Relaxed structures from a DFT study of an adlayer of Cp on Si-terminated HfSi(210) (axes b < c < a)

They can include metastable forms and reference structures, such as a clean host or a free molecule. Learned potentials proposed many of the starting structures, and made any amorphous part.

A slab (C20H20Hf48Si48), relaxed in rev-vdW-DF2 with the first 40 atoms held:
136
Lattice="14.6273 0 0 -0.3528 14.6231 0 0 0 25" pbc="T T F"
Si 0.354 1.42 6
Si 6.852 2.216 6
Si 11.236 5.076 6
Si 3.107 5.872 6
Si 7.491 8.732 6
Si 13.99 9.527 6
Si 3.746 12.387 6
Si 10.244 13.183 6
Hf 12.425 0.544 6.156
Hf 2.293 3.295 6.156
Hf 8.68 4.2 6.156
Hf 13.176 6.951 6.156
Hf 4.935 7.856 6.156
Hf 9.431 10.607 6.156
Hf 1.19 11.512 6.156
Hf 5.686 14.262 6.156
Hf 9.094 0.878 6.669
Hf 13.59 3.629 6.669
Hf 5.349 4.534 6.669
Hf 9.845 7.285 6.669
Hf 1.604 8.19 6.669
Hf 6.1 10.94 6.669
Hf 12.486 11.846 6.669
Hf 2.355 14.596 6.669
Si 4.535 1.957 6.825
Si 11.034 2.753 6.825
Si 0.79 5.613 6.825
Si 7.289 6.409 6.825
Si 11.673 9.269 6.825
Si 3.543 10.065 6.825
Si 7.928 12.925 6.825
Si -0.201 13.721 6.825
Si 4.901 0.217 8.543
Si 9.285 3.077 8.543
Si 1.156 3.873 8.543
Si 5.54 6.732 8.543
Si 12.038 7.528 8.543
Si 1.795 10.388 8.543
Si 8.293 11.184 8.543
Si 12.677 14.044 8.543
Hf 6.726 2.214 8.737
Hf 11.237 4.949 8.737
Hf 13.863 9.525 8.738
Hf 3.747 12.261 8.738
Hf 0.333 1.31 8.771
Hf 2.998 5.848 8.771
Hf 7.47 8.621 8.771
Hf 10.135 13.159 8.771
Hf 11.666 1.625 9.212
Hf 3.393 2.562 9.212
Hf 7.931 5.278 9.217
Hf 14.272 6.229 9.218
Hf 4.175 8.937 9.212
Hf 10.53 9.873 9.212
Hf 0.442 12.59 9.217
Hf 6.782 13.54 9.217
Si 9.068 0.79 9.332
Si 9.757 7.257 9.331
Si 1.578 8.102 9.332
Si 2.268 14.568 9.332
Si 13.483 3.637 9.482
Si 5.36 4.427 9.482
Si 5.993 10.949 9.482
Si 12.497 11.739 9.482
Hf 4.815 0.263 11.172
Hf 9.334 2.992 11.172
Hf 1.103 3.897 11.183
Hf 5.565 6.68 11.182
Hf 11.952 7.575 11.172
Hf 1.843 10.303 11.172
Hf 8.24 11.209 11.182
Hf 12.703 13.992 11.182
Si 7.39 1.104 11.296
Si 10.111 5.586 11.295
Si -0.101 8.416 11.298
Si 2.623 12.897 11.299
Si 13.844 1.975 11.389
Si 3.689 4.748 11.389
Si 6.354 9.286 11.387
Si 10.826 12.059 11.387
Hf 1.485 0.598 11.593
Hf 2.257 6.982 11.593
Hf 8.621 7.909 11.592
Hf 9.395 14.293 11.592
Si 11.526 1.573 11.962
Si 3.344 2.421 11.962
Si 7.81 5.349 11.952
Si 14.344 6.109 11.953
Si 4.035 8.884 11.961
Si 10.48 9.732 11.962
Si 0.322 12.66 11.953
Si 6.856 13.421 11.952
Hf 6.025 3.28 12.233
Hf 12.317 4.273 12.233
Hf 13.159 10.592 12.233
Hf 4.832 11.583 12.234
H 7.767 1.564 14.335
H 10.496 5.912 14.332
H 0.205 8.817 14.342
H 3.055 13.247 14.345
H 5.106 1.075 14.352
C 5.582 2.051 14.375
C 6.978 2.311 14.381
H 10.169 3.228 14.362
C 11.116 3.763 14.38
C 11.291 5.171 14.381
H 12.155 8.434 14.368
C 12.669 9.391 14.385
C 14.074 9.595 14.387
H 2.677 10.569 14.362
C 3.633 11.085 14.382
C 3.835 12.49 14.389
H 12.612 2.096 14.539
C 12.405 3.16 14.47
C 4.903 3.301 14.468
H 3.828 3.442 14.538
C 7.161 3.714 14.48
C 13.372 4.197 14.517
C 5.88 4.33 14.52
C 12.68 5.439 14.474
H 13.14 6.42 14.541
H 5.096 9.389 14.531
C 4.91 10.457 14.466
C 12.039 10.667 14.468
H 10.971 10.852 14.533
C 14.312 10.991 14.476
H 0.655 11.472 14.543
C 5.897 11.476 14.515
C 13.056 11.657 14.514
C 5.23 12.73 14.48
H 14.447 4.067 14.608
H 8.112 4.232 14.552
H 5.684 5.395 14.611
H 6.97 11.324 14.602
H 12.903 12.729 14.6
H 5.709 13.701 14.552

A slab (C25H25Hf48Si48), relaxed in rev-vdW-DF2 with the first 40 atoms held:
146
Lattice="14.6273 0 0 -0.3528 14.6231 0 0 0 25" pbc="T T F"
Si 0.354 1.42 6
Si 6.852 2.216 6
Si 11.236 5.076 6
Si 3.107 5.872 6
Si 7.491 8.732 6
Si 13.99 9.527 6
Si 3.746 12.387 6
Si 10.244 13.183 6
Hf 12.425 0.544 6.156
Hf 2.293 3.295 6.156
Hf 8.68 4.2 6.156
Hf 13.176 6.951 6.156
Hf 4.935 7.856 6.156
Hf 9.431 10.607 6.156
Hf 1.19 11.512 6.156
Hf 5.686 14.262 6.156
Hf 9.094 0.878 6.669
Hf 13.59 3.629 6.669
Hf 5.349 4.534 6.669
Hf 9.845 7.285 6.669
Hf 1.604 8.19 6.669
Hf 6.1 10.94 6.669
Hf 12.486 11.846 6.669
Hf 2.355 14.596 6.669
Si 4.535 1.957 6.825
Si 11.034 2.753 6.825
Si 0.79 5.613 6.825
Si 7.289 6.409 6.825
Si 11.673 9.269 6.825
Si 3.543 10.065 6.825
Si 7.928 12.925 6.825
Si -0.201 13.721 6.825
Si 4.901 0.217 8.543
Si 9.285 3.077 8.543
Si 1.156 3.873 8.543
Si 5.54 6.732 8.543
Si 12.038 7.528 8.543
Si 1.795 10.388 8.543
Si 8.293 11.184 8.543
Si 12.677 14.044 8.543
Hf 11.234 4.953 8.735
Hf 13.862 9.527 8.73
Hf 3.744 12.262 8.736
Hf 0.337 1.311 8.761
Hf 6.75 2.191 8.772
Hf 3.002 5.844 8.762
Hf 7.47 8.625 8.778
Hf 10.139 13.155 8.767
Hf 11.679 1.626 9.17
Hf 3.389 2.562 9.207
Hf 7.939 5.279 9.219
Hf 14.273 6.228 9.2
Hf 4.178 8.936 9.207
Hf 10.533 9.879 9.218
Hf 0.44 12.592 9.227
Hf 6.783 13.551 9.179
Si 9.758 7.261 9.334
Si 1.583 8.098 9.321
Si 2.263 14.569 9.33
Si 9.103 0.774 9.48
Si 13.485 3.639 9.467
Si 5.368 4.416 9.477
Si 5.989 10.946 9.482
Si 12.504 11.742 9.489
Hf 4.816 0.256 11.16
Hf 9.315 3.012 11.197
Hf 1.101 3.89 11.174
Hf 5.572 6.669 11.178
Hf 11.953 7.583 11.17
Si -0.091 8.397 11.237
Hf 1.835 10.298 11.167
Hf 8.225 11.207 11.182
Hf 12.711 14 11.179
Si 10.119 5.595 11.299
Si 10.823 12.061 11.342
Si 2.609 12.897 11.299
Si 7.397 1.112 11.383
Si 13.839 1.977 11.379
Si 3.684 4.74 11.364
Si 6.347 9.284 11.404
Hf 1.471 0.591 11.586
Hf 2.256 6.968 11.575
Hf 8.626 7.919 11.598
Si 11.523 1.599 11.831
Si 14.351 6.106 11.928
Si 6.73 13.396 11.857
Si 3.336 2.409 11.957
Si 7.824 5.341 11.959
Si 4.031 8.863 11.957
Si 10.485 9.751 11.981
Si 0.3 12.653 11.964
Hf 12.346 4.274 12.21
Hf 13.189 10.534 12.239
Hf 9.372 14.229 12.248
Hf 5.977 3.306 12.266
Hf 4.768 11.544 12.28
H 0.169 8.425 14.129
H 8.994 11.788 14.219
H 11.468 12.875 14.189
H 12.092 8.332 14.303
C 12.718 9.219 14.346
C 14.131 9.274 14.271
H 2.612 12.809 14.313
C 9.23 12.847 14.305
C 10.538 13.41 14.313
H 10.441 2.978 14.403
C 12.673 3.196 14.436
C 11.313 3.622 14.4
C 11.299 5.04 14.395
C 12.643 5.49 14.44
H 10.411 5.668 14.372
H 2.804 10.104 14.404
C -0.102 10.626 14.417
C 3.625 10.814 14.427
H 0.914 11.002 14.444
C 3.528 12.227 14.395
C 10.773 0.178 14.517
H 6.861 1.196 14.474
H 4.241 1.752 14.537
C 6.428 2.189 14.474
H 13.047 2.178 14.466
C 5.044 2.481 14.496
C 7.139 3.423 14.482
H 8.217 3.553 14.521
C 4.889 3.894 14.492
H -0.049 4.361 14.52
H 3.946 4.434 14.502
C 13.494 4.351 14.459
C 6.181 4.476 14.494
H 6.401 5.539 14.534
H 12.976 6.519 14.503
C 5 10.467 14.535
C 4.838 12.76 14.492
H 5.079 13.819 14.527
C 8.309 13.912 14.498
C 9.398 0.499 14.608
H 11.599 0.869 14.618
H 5.404 9.461 14.603
C 12.235 10.54 14.553
C 13.355 11.415 14.59
C 5.752 11.669 14.577
H 7.237 13.818 14.612
H 11.196 10.807 14.715
H 6.826 11.725 14.709
H 8.979 1.479 14.806
H 13.35 12.483 14.784

A slab (C25H25Hf48Si48), relaxed in rev-vdW-DF2 with the first 40 atoms held:
146
Lattice="14.6273 0 0 -0.3528 14.6231 0 0 0 25" pbc="T T F"
Si 0.354 1.42 6
Si 6.852 2.216 6
Si 11.236 5.076 6
Si 3.107 5.872 6
Si 7.491 8.732 6
Si 13.99 9.527 6
Si 3.746 12.387 6
Si 10.244 13.183 6
Hf 12.425 0.544 6.156
Hf 2.293 3.295 6.156
Hf 8.68 4.2 6.156
Hf 13.176 6.951 6.156
Hf 4.935 7.856 6.156
Hf 9.431 10.607 6.156
Hf 1.19 11.512 6.156
Hf 5.686 14.262 6.156
Hf 9.094 0.878 6.669
Hf 13.59 3.629 6.669
Hf 5.349 4.534 6.669
Hf 9.845 7.285 6.669
Hf 1.604 8.19 6.669
Hf 6.1 10.94 6.669
Hf 12.486 11.846 6.669
Hf 2.355 14.596 6.669
Si 4.535 1.957 6.825
Si 11.034 2.753 6.825
Si 0.79 5.613 6.825
Si 7.289 6.409 6.825
Si 11.673 9.269 6.825
Si 3.543 10.065 6.825
Si 7.928 12.925 6.825
Si -0.201 13.721 6.825
Si 4.901 0.217 8.543
Si 9.285 3.077 8.543
Si 1.156 3.873 8.543
Si 5.54 6.732 8.543
Si 12.038 7.528 8.543
Si 1.795 10.388 8.543
Si 8.293 11.184 8.543
Si 12.677 14.044 8.543
Hf 11.234 4.953 8.735
Hf 13.861 9.528 8.73
Hf 3.744 12.262 8.736
Hf 0.336 1.312 8.761
Hf 6.75 2.191 8.773
Hf 3.001 5.844 8.762
Hf 7.47 8.626 8.778
Hf 10.138 13.155 8.767
Hf 11.679 1.626 9.171
Hf 3.389 2.563 9.207
Hf 7.939 5.279 9.219
Hf 14.272 6.229 9.2
Hf 4.178 8.937 9.207
Hf 10.533 9.879 9.218
Hf 0.439 12.592 9.226
Hf 6.783 13.551 9.179
Si 9.757 7.262 9.334
Si 1.583 8.098 9.321
Si 2.262 14.569 9.329
Si 9.102 0.775 9.481
Si 13.485 3.639 9.467
Si 5.367 4.416 9.477
Si 5.988 10.947 9.482
Si 12.503 11.742 9.489
Hf 4.814 0.257 11.16
Hf 9.314 3.013 11.198
Hf 1.1 3.891 11.174
Hf 5.572 6.669 11.178
Hf 11.953 7.584 11.169
Si -0.092 8.398 11.238
Hf 1.835 10.299 11.167
Hf 8.224 11.208 11.182
Hf 12.71 14.001 11.179
Si 10.119 5.596 11.298
Si 10.822 12.063 11.344
Si 2.608 12.898 11.297
Si 7.395 1.114 11.385
Si 13.838 1.978 11.379
Si 3.682 4.741 11.362
Si 6.346 9.285 11.404
Hf 1.47 0.591 11.586
Hf 2.255 6.969 11.575
Hf 8.626 7.92 11.598
Si 11.523 1.601 11.832
Si 14.351 6.108 11.927
Si 6.729 13.397 11.856
Si 3.334 2.41 11.956
Si 7.824 5.341 11.959
Si 4.031 8.863 11.958
Si 10.484 9.752 11.981
Si 0.299 12.654 11.963
Hf 12.345 4.277 12.209
Hf 13.187 10.537 12.239
Hf 9.369 14.233 12.248
Hf 5.974 3.309 12.268
Hf 4.766 11.545 12.28
H 0.167 8.435 14.135
H 8.986 11.798 14.226
H 11.459 12.887 14.203
H 12.09 8.337 14.306
C 12.714 9.226 14.348
C 14.127 9.283 14.275
H 2.606 12.81 14.309
C 9.221 12.858 14.309
C 10.528 13.422 14.321
H 10.43 3 14.403
C 12.664 3.202 14.437
C 11.307 3.638 14.399
C 11.304 5.056 14.393
C 12.652 5.495 14.438
H 10.421 5.691 14.369
H 2.799 10.106 14.402
C -0.109 10.636 14.419
C 3.62 10.817 14.425
H 0.907 11.014 14.447
C 3.522 12.23 14.392
C 10.76 0.191 14.518
H 6.846 1.209 14.491
H 4.226 1.766 14.54
C 6.414 2.202 14.482
H 13.03 2.18 14.469
C 5.03 2.495 14.498
C 7.125 3.435 14.488
H 8.203 3.565 14.531
C 4.876 3.907 14.487
C 13.493 4.35 14.459
H -0.049 4.352 14.519
H 3.933 4.448 14.491
C 6.168 4.489 14.492
H 6.388 5.552 14.528
H 12.992 6.522 14.5
C 4.994 10.471 14.536
C 4.831 12.763 14.491
H 5.072 13.822 14.525
C 8.297 13.923 14.495
C 9.385 0.511 14.603
H 11.585 0.883 14.62
H 5.399 9.464 14.605
C 12.228 10.547 14.552
C 13.347 11.423 14.589
C 5.746 11.672 14.578
H 7.225 13.828 14.605
H 11.188 10.812 14.71
H 6.819 11.729 14.711
H 8.965 1.491 14.794
H 13.34 12.492 14.779

A slab (C25H25Hf48Si48), relaxed in rev-vdW-DF2 with the first 40 atoms held:
146
Lattice="14.6273 0 0 -0.3528 14.6231 0 0 0 25" pbc="T T F"
Si 0.354 1.42 6
Si 6.852 2.216 6
Si 11.236 5.076 6
Si 3.107 5.872 6
Si 7.491 8.732 6
Si 13.99 9.527 6
Si 3.746 12.387 6
Si 10.244 13.183 6
Hf 12.425 0.544 6.156
Hf 2.293 3.295 6.156
Hf 8.68 4.2 6.156
Hf 13.176 6.951 6.156
Hf 4.935 7.856 6.156
Hf 9.431 10.607 6.156
Hf 1.19 11.512 6.156
Hf 5.686 14.262 6.156
Hf 9.094 0.878 6.669
Hf 13.59 3.629 6.669
Hf 5.349 4.534 6.669
Hf 9.845 7.285 6.669
Hf 1.604 8.19 6.669
Hf 6.1 10.94 6.669
Hf 12.486 11.846 6.669
Hf 2.355 14.596 6.669
Si 4.535 1.957 6.825
Si 11.034 2.753 6.825
Si 0.79 5.613 6.825
Si 7.289 6.409 6.825
Si 11.673 9.269 6.825
Si 3.543 10.065 6.825
Si 7.928 12.925 6.825
Si -0.201 13.721 6.825
Si 4.901 0.217 8.543
Si 9.285 3.077 8.543
Si 1.156 3.873 8.543
Si 5.54 6.732 8.543
Si 12.038 7.528 8.543
Si 1.795 10.388 8.543
Si 8.293 11.184 8.543
Si 12.677 14.044 8.543
Hf 6.725 2.216 8.731
Hf 11.234 4.951 8.735
Hf 3.744 12.264 8.732
Hf 0.332 1.314 8.778
Hf 3.001 5.842 8.769
Hf 7.473 8.623 8.763
Hf 13.888 9.502 8.773
Hf 10.138 13.155 8.764
Hf 11.668 1.626 9.203
Hf 3.397 2.567 9.218
Hf 7.932 5.281 9.223
Hf 14.274 6.239 9.177
Hf 4.189 8.94 9.174
Hf 10.528 9.874 9.208
Hf 0.448 12.591 9.21
Hf 6.782 13.54 9.203
Si 9.072 0.787 9.323
Si 9.753 7.259 9.329
Si 2.266 14.573 9.331
Si 13.479 3.634 9.48
Si 5.368 4.432 9.489
Si 1.614 8.084 9.484
Si 5.996 10.952 9.47
Si 12.506 11.728 9.477
Hf 4.815 0.267 11.169
Si 7.394 1.085 11.247
Hf 9.322 2.987 11.169
Hf 1.088 3.89 11.181
Hf 5.57 6.693 11.183
Hf 11.955 7.571 11.159
Hf 1.823 10.325 11.197
Hf 8.242 11.199 11.176
Hf 12.704 13.984 11.178
Si 3.69 4.747 11.342
Si 10.103 5.586 11.297
Si 2.62 12.91 11.284
Si 13.835 1.971 11.403
Si -0.09 8.42 11.386
Si 6.347 9.291 11.386
Si 10.823 12.052 11.367
Hf 1.488 0.611 11.593
Hf 8.613 7.909 11.586
Hf 9.389 14.277 11.577
Si 4.028 8.91 11.838
Si 11.515 1.552 11.949
Si 14.213 6.081 11.852
Si 0.328 12.66 11.945
Si 6.86 13.411 11.932
Si 3.356 2.435 11.983
Si 7.793 5.352 11.956
Si 10.485 9.72 11.96
Hf 6.059 3.24 12.249
Hf 2.235 6.899 12.248
Hf 4.836 11.593 12.205
Hf 12.262 4.223 12.277
Hf 13.131 10.627 12.27
H 8.221 1.738 14.138
H 5.711 0.739 14.185
H 3.477 4.68 14.167
C 5.984 1.785 14.278
C 7.307 2.315 14.266
H 9.845 3.62 14.252
C 10.882 3.925 14.336
C 2.952 5.614 14.303
H 10.767 6.166 14.314
H 2.499 11.071 14.28
C 3.55 11.35 14.319
H 3.429 13.587 14.314
H 0.842 4.925 14.352
C 11.368 5.262 14.384
C 1.549 5.744 14.388
C 3.53 6.903 14.414
H 4.594 7.13 14.416
H 12.837 8.344 14.432
C 12.974 9.422 14.441
C 4.67 10.475 14.431
C 4.04 12.686 14.351
C 5.087 2.857 14.535
C 11.99 3.05 14.495
C 7.215 3.709 14.503
H 4.651 9.395 14.504
H 0.576 9.687 14.486
C 14.213 10.127 14.473
H 10.868 10.175 14.548
C 11.93 10.387 14.484
C 5.844 11.268 14.507
C 13.925 11.514 14.535
C 12.519 11.679 14.518
C 5.45 12.629 14.48
H 11.948 1.968 14.569
C 13.161 3.839 14.616
H 8.038 4.409 14.594
C 12.773 5.204 14.566
C 1.246 7.121 14.55
C 2.468 7.84 14.567
H 6.862 10.898 14.602
H 0.028 12.313 14.612
H 11.982 12.625 14.557
H 6.123 13.473 14.583
H 4.017 2.752 14.689
C 5.851 4.051 14.652
H 13.429 6.058 14.678
H 0.26 7.552 14.679
H 2.575 8.904 14.74
H 14.163 3.445 14.769
H 5.479 5.045 14.878

A slab (C25H25Hf48Si48), relaxed in rev-vdW-DF2 with the first 40 atoms held:
146
Lattice="14.6273 0 0 -0.3528 14.6231 0 0 0 25" pbc="T T F"
Si 0.354 1.42 6
Si 6.852 2.216 6
Si 11.236 5.076 6
Si 3.107 5.872 6
Si 7.491 8.732 6
Si 13.99 9.527 6
Si 3.746 12.387 6
Si 10.244 13.183 6
Hf 12.425 0.544 6.156
Hf 2.293 3.295 6.156
Hf 8.68 4.2 6.156
Hf 13.176 6.951 6.156
Hf 4.935 7.856 6.156
Hf 9.431 10.607 6.156
Hf 1.19 11.512 6.156
Hf 5.686 14.262 6.156
Hf 9.094 0.878 6.669
Hf 13.59 3.629 6.669
Hf 5.349 4.534 6.669
Hf 9.845 7.285 6.669
Hf 1.604 8.19 6.669
Hf 6.1 10.94 6.669
Hf 12.486 11.846 6.669
Hf 2.355 14.596 6.669
Si 4.535 1.957 6.825
Si 11.034 2.753 6.825
Si 0.79 5.613 6.825
Si 7.289 6.409 6.825
Si 11.673 9.269 6.825
Si 3.543 10.065 6.825
Si 7.928 12.925 6.825
Si -0.201 13.721 6.825
Si 4.901 0.217 8.543
Si 9.285 3.077 8.543
Si 1.156 3.873 8.543
Si 5.54 6.732 8.543
Si 12.038 7.528 8.543
Si 1.795 10.388 8.543
Si 8.293 11.184 8.543
Si 12.677 14.044 8.543
Hf 11.234 4.953 8.732
Hf 13.862 9.527 8.731
Hf 3.744 12.262 8.735
Hf 0.336 1.312 8.764
Hf 6.751 2.191 8.773
Hf 3.001 5.843 8.764
Hf 7.47 8.626 8.777
Hf 10.139 13.154 8.769
Hf 11.68 1.629 9.173
Hf 3.39 2.562 9.208
Hf 7.938 5.279 9.209
Hf 14.272 6.228 9.203
Hf 4.178 8.937 9.202
Hf 10.534 9.879 9.218
Hf 0.442 12.592 9.224
Hf 6.784 13.551 9.178
Si 9.756 7.262 9.331
Si 1.582 8.098 9.323
Si 2.263 14.57 9.33
Si 9.104 0.773 9.484
Si 13.486 3.64 9.47
Si 5.368 4.417 9.476
Si 5.988 10.946 9.48
Si 12.505 11.744 9.489
Hf 4.817 0.26 11.16
Hf 9.314 3.015 11.196
Hf 1.105 3.888 11.176
Hf 5.567 6.671 11.177
Hf 11.952 7.58 11.169
Si -0.096 8.396 11.246
Hf 1.832 10.299 11.169
Hf 8.224 11.203 11.181
Hf 12.709 14.005 11.183
Si 10.11 5.6 11.28
Si 10.827 12.059 11.343
Si 2.614 12.897 11.299
Si 7.399 1.111 11.388
Si 13.838 1.98 11.388
Si 3.685 4.74 11.366
Si 6.345 9.282 11.401
Hf 1.476 0.597 11.587
Hf 2.252 6.964 11.577
Hf 8.626 7.924 11.592
Si 11.519 1.6 11.837
Si 7.819 5.35 11.944
Si 14.35 6.099 11.934
Si 4.024 8.861 11.946
Si 6.721 13.393 11.853
Si 3.348 2.409 11.961
Si 10.493 9.748 11.984
Si 0.304 12.662 11.957
Hf 12.323 4.283 12.204
Hf 13.196 10.55 12.249
Hf 9.372 14.213 12.246
Hf 5.994 3.32 12.27
Hf 4.773 11.53 12.278
H 0.704 9.008 14.139
H 12.802 8.059 14.19
H 10.643 12.016 14.17
H 9.975 3.761 14.27
C 11.025 4.043 14.312
C 11.513 5.38 14.343
H 10.901 6.279 14.302
C 13.097 9.1 14.28
C -0.198 9.603 14.267
H 2.375 10.852 14.255
C 3.403 11.188 14.339
H 8.001 12.223 14.341
C 10.102 12.941 14.304
H 3.225 13.424 14.322
H 5.625 1.059 14.444
C 5.796 2.132 14.448
C 12.146 3.169 14.431
C 3.851 12.538 14.391
C 8.698 13.051 14.382
C 10.662 14.238 14.419
H 11.722 14.478 14.426
H 12.127 2.089 14.507
H 8.032 2.326 14.498
C 7.057 2.796 14.481
H 3.714 2.956 14.539
C 4.784 3.131 14.48
C 13.319 3.964 14.511
C 6.815 4.192 14.534
C 5.415 4.404 14.51
C 12.922 5.325 14.48
H 4.91 5.367 14.543
C 12.22 10.19 14.535
C 4.534 10.344 14.493
C -0.262 10.999 14.499
C 8.374 14.423 14.542
C 9.939 0.537 14.565
H 14.337 3.596 14.611
H 7.571 4.966 14.611
H 13.594 6.171 14.583
H 4.524 9.261 14.563
C 5.683 11.165 14.616
C 13.007 11.369 14.648
H 0.575 11.683 14.587
C 5.257 12.519 14.57
H 7.733 0.215 14.664
H 10.031 1.602 14.738
H 11.149 10.105 14.69
H 5.89 13.39 14.682
H 6.694 10.796 14.771
H 12.655 12.37 14.87

A slab (C30H30Hf48Si48), relaxed in rev-vdW-DF2 with the first 40 atoms held:
156
Lattice="14.6273 0 0 -0.3528 14.6231 0 0 0 25" pbc="T T F"
Si 0.354 1.42 6
Si 6.852 2.216 6
Si 11.236 5.076 6
Si 3.107 5.872 6
Si 7.491 8.732 6
Si 13.99 9.527 6
Si 3.746 12.387 6
Si 10.244 13.183 6
Hf 12.425 0.544 6.156
Hf 2.293 3.295 6.156
Hf 8.68 4.2 6.156
Hf 13.176 6.951 6.156
Hf 4.935 7.856 6.156
Hf 9.431 10.607 6.156
Hf 1.19 11.512 6.156
Hf 5.686 14.262 6.156
Hf 9.094 0.878 6.669
Hf 13.59 3.629 6.669
Hf 5.349 4.534 6.669
Hf 9.845 7.285 6.669
Hf 1.604 8.19 6.669
Hf 6.1 10.94 6.669
Hf 12.486 11.846 6.669
Hf 2.355 14.596 6.669
Si 4.535 1.957 6.825
Si 11.034 2.753 6.825
Si 0.79 5.613 6.825
Si 7.289 6.409 6.825
Si 11.673 9.269 6.825
Si 3.543 10.065 6.825
Si 7.928 12.925 6.825
Si -0.201 13.721 6.825
Si 4.901 0.217 8.543
Si 9.285 3.077 8.543
Si 1.156 3.873 8.543
Si 5.54 6.732 8.543
Si 12.038 7.528 8.543
Si 1.795 10.388 8.543
Si 8.293 11.184 8.543
Si 12.677 14.044 8.543
Hf 6.726 2.212 8.73
Hf 3.745 12.263 8.727
Hf 0.328 1.317 8.771
Hf 11.212 4.976 8.77
Hf 3.007 5.841 8.773
Hf 7.47 8.626 8.757
Hf 13.892 9.499 8.765
Hf 10.14 13.158 8.755
Hf 11.668 1.621 9.197
Hf 3.397 2.571 9.213
Hf 7.942 5.285 9.182
Hf 14.274 6.245 9.179
Hf 4.195 8.942 9.182
Hf 10.531 9.886 9.174
Hf 0.448 12.591 9.198
Hf 6.784 13.539 9.213
Si 9.073 0.781 9.321
Si 2.263 14.579 9.324
Si 13.467 3.642 9.473
Si 5.367 4.426 9.488
Si 9.732 7.294 9.481
Si 1.621 8.082 9.481
Si 5.998 10.959 9.474
Si 12.508 11.73 9.464
Hf 4.811 0.263 11.168
Hf 9.322 2.986 11.155
Hf 1.078 3.894 11.175
Hf 5.572 6.673 11.179
Hf 11.974 7.555 11.177
Hf 1.832 10.325 11.194
Hf 8.248 11.209 11.176
Si 2.604 12.916 11.238
Hf 12.697 13.981 11.172
Si 7.395 1.08 11.252
Si 3.689 4.737 11.35
Si 6.35 9.291 11.321
Si 13.829 1.966 11.377
Si 10.105 5.598 11.379
Si -0.078 8.42 11.375
Si 10.825 12.042 11.36
Hf 1.471 0.606 11.581
Hf 9.387 14.266 11.571
Si 10.5 9.711 11.842
Si 11.504 1.548 11.941
Si 7.772 5.202 11.852
Si 14.217 6.09 11.858
Si 4.051 8.926 11.861
Si 0.321 12.663 11.928
Si 6.855 13.398 11.946
Si 3.329 2.43 11.978
Hf 2.258 6.911 12.239
Hf 8.519 7.872 12.239
Hf 13.136 10.631 12.241
Hf 4.79 11.616 12.228
Hf 6.008 3.178 12.306
Hf 12.301 4.195 12.296
H 5.396 0.671 14.131
H 7.998 1.435 14.128
H 6.277 9.085 14.135
H 3.242 13.741 14.137
H 3.67 4.818 14.17
H 2.298 11.227 14.171
C 5.773 1.677 14.277
C 7.138 2.08 14.293
H 1.024 4.822 14.311
C 3.061 5.699 14.307
H 6.542 6.425 14.282
C 7.206 8.555 14.287
C 3.345 11.508 14.259
C 3.844 12.843 14.258
H 9.969 3.696 14.366
C 11.032 3.908 14.42
C 1.651 5.705 14.36
C 3.524 7.029 14.441
C 7.343 7.152 14.353
H 12.721 8.385 14.412
C 8.491 9.137 14.425
C 12.91 9.457 14.417
H 8.708 10.202 14.442
C 11.931 10.491 14.44
H 11.918 1.854 14.53
C 12.06 2.929 14.485
C 11.651 5.189 14.486
H 11.16 6.153 14.479
C 8.717 6.853 14.531
C 1.228 7.053 14.52
H 4.561 7.345 14.48
H 0.519 9.574 14.477
C 14.19 10.08 14.459
H 10.857 10.366 14.484
C 4.443 10.637 14.507
C 13.996 11.481 14.513
C 12.604 11.74 14.476
H 12.132 12.719 14.505
C 5.239 12.784 14.494
C 4.975 2.812 14.576
H 14.279 3.112 14.639
C 7.173 3.464 14.582
C 13.308 3.598 14.566
C 13.047 4.991 14.589
H 0.209 7.41 14.626
C 2.385 7.872 14.566
C 9.432 8.079 14.574
C 5.616 11.428 14.628
H 0.148 12.231 14.598
H 5.92 13.62 14.597
H 3.898 2.804 14.715
C 5.843 3.922 14.749
H 8.061 4.073 14.695
H 13.776 5.778 14.707
H 9.14 5.864 14.653
H 2.4 8.941 14.744
H 4.383 9.567 14.661
H 10.495 8.191 14.757
H 6.619 11.08 14.849
H 5.548 4.918 15.058
